Relaxed structures: In0.5Al0.5As0.75P0.25/In0.6875Al0.3125As0.5P0.5 on InP(001)

Each layer is strained to the substrate's lattice, and an alloy is one quasirandom cell.

A superlattice of the two layers (Al18As33In30P15), relaxed in r2SCAN:
96
Lattice="8.3226 0 0 0 8.3226 0 0 0 34.6519" pbc="T T T"
Al 4.204 4.199 0.802
In 8.271 4.224 0.827
In 8.246 8.252 0.846
In 4.225 8.285 0.855
As 2.191 4.282 2.202
As 6.12 4.165 2.325
As 2.074 8.22 2.328
P 6.238 8.319 2.421
In 2.121 2.125 3.711
Al 6.21 2.06 3.654
Al 2.12 6.213 3.701
Al 6.208 6.263 3.651
As 8.305 6.133 4.949
As 8.196 2.183 5.067
As 4.187 6.25 5.071
As 4.301 2.072 5.193
Al 8.234 4.198 6.449
Al 4.249 4.204 6.462
Al 4.242 8.279 6.486
In 8.252 8.283 6.457
As 2.075 4.176 7.675
P 6.246 4.287 7.797
As 2.186 8.313 7.798
P 6.138 8.206 7.908
In 6.203 2.115 9.196
Al 6.251 6.215 9.229
In 2.122 2.119 9.28
In 2.072 6.21 9.321
P 8.184 6.249 10.608
As 8.297 2.067 10.726
As 4.3 6.129 10.73
As 4.192 2.187 10.858
Al 4.21 4.201 12.233
In 8.261 4.234 12.158
In 8.225 8.243 12.198
In 4.242 8.28 12.237
As 2.155 4.284 13.575
As 6.157 4.169 13.724
As 2.063 8.213 13.667
P 6.246 8.315 13.812
Al 6.235 2.058 15.047
In 2.088 2.111 15.06
Al 2.088 6.224 15.063
Al 6.23 6.264 15.053
As 4.164 6.226 16.385
As 8.316 6.213 16.37
As 4.278 2.098 16.503
As 8.207 2.107 16.48
In 4.183 4.208 18.047
In 8.303 4.196 18.039
In 4.201 8.28 17.976
In 8.276 8.288 17.963
As 2.081 0.001 19.45
P 2.078 4.175 19.467
As 6.235 8.205 19.601
As 6.249 4.274 19.661
In 2.103 2.122 20.95
In 2.068 6.216 20.975
In 6.219 2.055 21.066
Al 6.27 6.265 21.087
P 8.26 6.334 22.392
As 0.047 1.99 22.529
As 4.231 6.229 22.491
As 4.112 2.095 22.62
Al 0.063 8.231 23.816
In 0.011 4.245 23.857
Al 4.146 4.202 23.916
Al 4.096 8.282 23.863
As 6.255 8.305 25.081
P 6.152 4.178 25.178
P 2.068 8.184 25.164
P 2.167 4.283 25.254
In 2.06 2.054 26.557
In 6.272 2.099 26.608
Al 2.094 6.252 26.602
In 6.225 6.224 26.656
P 0.12 6.235 27.952
P 4.038 6.248 27.983
P 0.015 2.087 28.067
As 4.156 2.075 28.112
In 0.064 4.198 29.49
In 4.158 8.233 29.546
In 0.013 8.286 29.474
In 4.103 4.25 29.554
P 2.063 4.186 31.045
As 6.266 4.292 31.03
As 6.262 8.193 31.081
As 2.07 8.31 31.065
In 2.1 2.133 32.522
In 6.23 2.1 32.472
Al 6.291 6.221 32.538
In 2.041 6.201 32.581
P 8.199 6.24 33.937
As 8.31 2.074 34.025
As 4.287 6.151 33.972
As 4.181 2.171 34.091
